Relaxed crystal structures

Na9Al3Sb2As4 (Ibam), relaxed in r2SCAN+rVV10:
{"group": "Ibam", "cell": {"a": 6.85, "b": 13.934, "c": 18.92}, "sites": [["Al", "4a", 0, 0, 0.25], ["Al", "8h", 0, 0, 0.0895], ["Na", "4b", 0.5, 0, 0.25], ["Na", "8i", 0, 0.5, 0.0904], ["Sb", "8j", 0.2135, 0.1134, 0], ["As", "16k", 0.2011, 0.1033, 0.3306], ["Na", "8j", 0.2595, 0.3324, 0], ["Na", "16k", 0.3135, 0.3068, 0.3328]]}

K6Na3Al3Sb2As4 (Ibam), relaxed in r2SCAN+rVV10:
{"group": "Ibam", "cell": {"a": 6.839, "b": 15.112, "c": 19.833}, "sites": [["Al", "4a", 0, 0, 0.25], ["Al", "8h", 0, 0, 0.0907], ["Na", "4b", 0.5, 0, 0.25], ["Na", "8i", 0, 0.5, 0.0893], ["Sb", "8j", 0.2086, 0.1011, 0], ["As", "16k", 0.2007, 0.0933, 0.3305], ["K", "8j", 0.2284, 0.3339, 0], ["K", "16k", 0.2443, 0.3221, 0.3311]]}

Li3Mg3SbAs2 (Imm2), relaxed in r2SCAN+rVV10:
{"group": "Imm2", "cell": {"a": 4.458, "b": 13.356, "c": 6.314}, "sites": [["Sb", "2a", 0, 0, 0], ["As", "4d", 0, 0.3319, -0.0013], ["Mg", "4d", 0, 0.1735, 0.2587], ["Mg", "2b", 0, 0.5, 0.2295], ["Li", "4d", 0, 0.1712, 0.745], ["Li", "2b", 0, 0.5, 0.7582]]}

Sr2Mg4SbAs3 (P-3m1), relaxed in r2SCAN+rVV10:
{"group": "P-3m1", "cell": {"a": 8.962, "c": 7.505}, "sites": [["Sr", "1a", 0, 0, 0], ["Sr", "3e", 0.5, 0, 0], ["Sb", "2d", "1/3", "2/3", 0.7389], ["As", "6i", 0.1658, 0.8342, 0.2617], ["Mg", "2d", "1/3", "2/3", 0.3601], ["Mg", "6i", 0.1608, 0.8392, 0.6253]]}

K3Mg3SbAs2 (Cmme), relaxed in r2SCAN+rVV10:
{"group": "Cmme", "cell": {"a": 6.545, "b": 19.645, "c": 7.869}, "sites": [["Mg", "4a", 0.25, 0, 0], ["Mg", "8j", 0.25, 0.1612, 0], ["Sb", "4g", 0, 0.25, 0.7933], ["As", "8m", 0, 0.0812, 0.1879], ["K", "4g", 0, 0.25, 0.347], ["K", "8m", 0, 0.0807, 0.6387]]}

K6Li3Al3Sb2As4 (Ibam), relaxed in r2SCAN+rVV10:
{"group": "Ibam", "cell": {"a": 6.431, "b": 15.237, "c": 19.255}, "sites": [["Al", "4a", 0, 0, 0.25], ["Al", "8h", 0, 0, 0.0903], ["Li", "4b", 0.5, 0, 0.25], ["Li", "8i", 0, 0.5, 0.0901], ["Sb", "8j", 0.2305, 0.0978, 0], ["As", "16k", 0.2225, 0.0907, 0.3306], ["K", "8j", 0.2331, 0.3316, 0], ["K", "16k", 0.2292, 0.3249, 0.3307]]}

K6LiMg4AlSb2As4 (C222), relaxed in r2SCAN+rVV10:
{"group": "C222", "cell": {"a": 6.487, "b": 19.405, "c": 7.848}, "sites": [["Al", "2a", 0, 0, 0], ["Li", "2b", 0, 0.5, 0], ["Mg", "4g", 0, 0.162, 0], ["Mg", "4g", 0, 0.3434, 0], ["Sb", "4k", 0.25, 0.25, 0.7929], ["As", "8l", 0.2333, 0.0776, 0.1835], ["K", "4k", 0.25, 0.25, 0.3466], ["K", "8l", 0.252, 0.0789, 0.6427]]}

K3LiMgAlSbAs2 (Ibam), relaxed in r2SCAN+rVV10:
{"group": "Ibam", "cell": {"a": 6.438, "b": 15.436, "c": 19.328}, "sites": [["Mg", "4a", 0, 0, 0.25], ["Al", "8h", 0, 0, 0.0912], ["Mg", "4b", 0.5, 0, 0.25], ["Li", "8i", 0, 0.5, 0.0864], ["Sb", "8j", 0.2216, 0.0977, 0], ["As", "16k", 0.2403, 0.0931, 0.3339], ["K", "8j", 0.2244, 0.3313, 0], ["K", "16k", 0.2441, 0.3211, 0.333]]}

K6Li3Al3Sb2As4 (C2/c), relaxed in r2SCAN+rVV10:
{"group": "C2/c", "cell": {"a": 16.566, "b": 6.418, "c": 19.266, "beta": 112.9}, "sites": [["Al", "4e", 0, 0.0019, 0.25], ["Al", "8f", 0.0007, 0.0009, 0.0899], ["Li", "4e", 0, 0.4993, 0.25], ["Li", "8f", 0.0011, 0.5002, 0.0896], ["Sb", "8f", 0.0993, 0.2295, 0.0334], ["As", "8f", 0.0894, 0.2242, 0.3612], ["As", "8f", 0.0903, 0.2221, 0.6989], ["K", "8f", 0.1748, 0.268, 0.5565], ["K", "8f", 0.1754, 0.2712, 0.2303], ["K", "8f", 0.1686, 0.2698, 0.8857]]}

K6Li3Al3Sb2As4 (C222), relaxed in r2SCAN+rVV10:
{"group": "C222", "cell": {"a": 6.236, "b": 18.718, "c": 7.854}, "sites": [["Al", "2a", 0, 0, 0], ["Li", "2b", 0, 0.5, 0], ["Li", "4g", 0, 0.1614, 0], ["Al", "4g", 0, 0.3413, 0], ["Sb", "4k", 0.25, 0.25, 0.8015], ["As", "8l", 0.2487, 0.081, 0.1831], ["K", "4k", 0.25, 0.25, 0.3451], ["K", "8l", 0.25, 0.0802, 0.6455]]}

K6Li3Al3Sb2As4 (C2/c), relaxed in r2SCAN+rVV10:
{"group": "C2/c", "cell": {"a": 9.073, "b": 15.283, "c": 19.254, "beta": 135.05}, "sites": [["Al", "4e", 0, 0.0012, 0.25], ["Al", "8f", 0.0022, 0.0004, 0.0904], ["Li", "4e", 0, 0.4993, 0.25], ["Li", "8f", 0.5092, 0.0005, 0.0843], ["Sb", "8f", 0.2279, 0.0996, 0.0755], ["As", "8f", 0.2227, 0.0905, 0.4063], ["As", "8f", 0.2244, 0.0894, 0.7435], ["K", "8f", 0.2298, 0.3307, 0.0804], ["K", "8f", 0.2209, 0.33, 0.4084], ["K", "8f", 0.2384, 0.3218, 0.7417]]}
